Relaxed structures from a DFT study of the aqueous cleavage of the Si-C bond of Si(CH2SiH3)2(OH)-CH2SiH3 (a cluster model of SiC or SiCO) by HF2⁻; 3 further explicit waters

They can include metastable forms and fragments. Learned potentials proposed many of the starting structures.

The reactants' complex (3 C, 2 F, 23 H, 4 O and 4 Si atoms, charge -1, singlet), relaxed in B3LYP-D4 in a continuum of water:
36
pbc="F F F"
O -0.069 0.546 -0.452
Si 0.69 -0.612 0.492
C 2.062 -1.402 -0.499
Si 1.625 -1.931 -2.238
C -0.639 -1.849 0.909
Si -2.157 -1.218 1.8
C 1.377 0.205 2.024
Si 2.099 -0.914 3.335
F -0.503 3.988 -1.74
F 1.208 2.474 -1.692
O -2.188 0.046 -2.112
O -1.673 2.743 0.457
O -2.329 2.606 -3.285
H 0.481 1.23 -0.914
H 2.426 -2.286 0.056
H 2.909 -0.695 -0.559
H 2.755 -2.657 -2.879
H 1.303 -0.756 -3.088
H 0.447 -2.838 -2.247
H -0.183 -2.639 1.532
H -0.971 -2.337 -0.024
H -2.934 -0.288 0.94
H -3.057 -2.34 2.18
H -1.789 -0.493 3.044
H 0.577 0.805 2.493
H 2.164 0.914 1.706
H 1.061 -1.825 3.883
H 3.194 -1.754 2.78
H 2.659 -0.129 4.468
H 0.385 3.239 -1.728
H -2.948 -0.066 -1.521
H -1.423 0.181 -1.502
H -1.212 1.898 0.285
H -1.346 3.313 -0.268
H -2.305 1.71 -2.882
H -1.695 3.13 -2.752

The products' complex (3 C, 2 F, 23 H, 4 O and 4 Si atoms, charge -1, singlet), relaxed in B3LYP-D4 in a continuum of water:
36
pbc="F F F"
O 0.314 -0.914 0.452
Si 0.649 -1.575 -1
C -0.924 -1.835 -1.938
Si -2.401 -2.488 -0.987
C 1.961 -0.639 -1.915
Si 1.546 1.082 -2.534
C -2.012 1.89 -0.543
Si -1.32 2.283 1.148
F 1.271 -3.069 -0.725
F 2.107 -0.051 1.949
O 3.186 2.06 0.866
O -1.025 -1.83 2.764
O 0.742 -0.117 4.16
H 1.064 -0.549 1.04
H -0.711 -2.524 -2.774
H -1.222 -0.873 -2.393
H -2.056 -3.729 -0.245
H -3.519 -2.806 -1.915
H -2.888 -1.483 -0.01
H 2.846 -0.561 -1.258
H 2.266 -1.242 -2.79
H 1.127 1.974 -1.426
H 0.441 1.029 -3.526
H 2.73 1.691 -3.195
H -3.109 1.787 -0.498
H -1.768 2.692 -1.258
H 0.156 2.441 1.11
H -1.65 1.221 2.132
H -1.893 3.56 1.658
H -1.593 0.949 -0.925
H 2.444 2.512 0.438
H 2.774 1.257 1.284
H -0.489 -1.264 3.363
H -0.668 -1.599 1.881
H 1.296 -0.035 3.334
H 0.33 0.752 4.274

An intermediate (3 C, 2 F, 23 H, 4 O and 4 Si atoms, charge -1, singlet), relaxed in B3LYP-D4 in a continuum of water:
36
pbc="F F F"
O -0.537 0.007 -0.201
Si 0.662 1.002 -0.283
C 1.778 0.997 -1.749
Si 2.562 -0.625 -2.279
C 0.597 2.576 0.667
Si -0.39 3.975 -0.121
C 1.543 -2.465 1.404
Si 2.006 -0.776 2
F -4.284 -1.235 0.765
F -3.592 -3.099 -0.379
O -1.099 -2.393 -1.393
O -3.167 0.678 -0.865
O -1.931 -0.685 2.082
H -1.399 -0.416 1.297
H 2.573 1.743 -1.578
H 1.163 1.369 -2.592
H 1.524 -1.626 -2.621
H 3.423 -0.403 -3.467
H 3.402 -1.166 -1.181
H 0.165 2.373 1.661
H 1.631 2.938 0.809
H 0.138 4.276 -1.476
H -1.819 3.598 -0.242
H -0.281 5.195 0.717
H 0.522 -2.467 0.995
H 2.242 -2.807 0.625
H 1.967 0.195 0.816
H 3.409 -0.645 2.458
H 1.069 -0.184 2.977
H -3.647 0.034 -0.302
H -1.971 -2.638 -1.024
H -0.875 -1.529 -0.972
H -3.938 -2.23 0.165
H -2.222 0.496 -0.663
H -2.811 -0.888 1.701
H 1.586 -3.172 2.249

An intermediate (3 C, 2 F, 23 H, 4 O and 4 Si atoms, charge -1, singlet), relaxed in B3LYP-D4 in a continuum of water:
36
pbc="F F F"
O -0.285 1.458 -2.564
Si -0.201 0.494 -0.966
C -1.089 -0.949 -1.797
Si -1.607 -2.395 -0.744
C 1.687 0.623 -0.944
Si 2.558 -0.739 -1.874
C -1.251 1.735 -0.006
Si -0.272 3.05 0.879
F -0.046 -0.533 0.632
F -2.329 1.955 -3.651
O -1.194 -0.397 3.029
O 2.009 -1.884 1.81
O 0.823 -1.679 4.379
H 0.251 2.265 -2.565
H -1.991 -0.545 -2.292
H -0.459 -1.327 -2.622
H -0.464 -3.178 -0.213
H -2.486 -1.999 0.387
H -2.41 -3.352 -1.566
H 2.015 1.575 -1.395
H 2.057 0.604 0.092
H 2.17 -2.085 -1.377
H 4.039 -0.63 -1.748
H 2.237 -0.693 -3.327
H -1.943 2.245 -0.696
H -1.86 1.211 0.748
H 0.638 2.464 1.899
H -1.157 4.019 1.584
H 0.564 3.833 -0.072
H -1.411 1.731 -3.149
H -1.282 0.535 3.277
H -0.814 -0.386 2.118
H 1.307 -1.408 1.318
H 1.682 -1.883 2.735
H 0.469 -2.517 4.711
H 0.048 -1.218 3.971
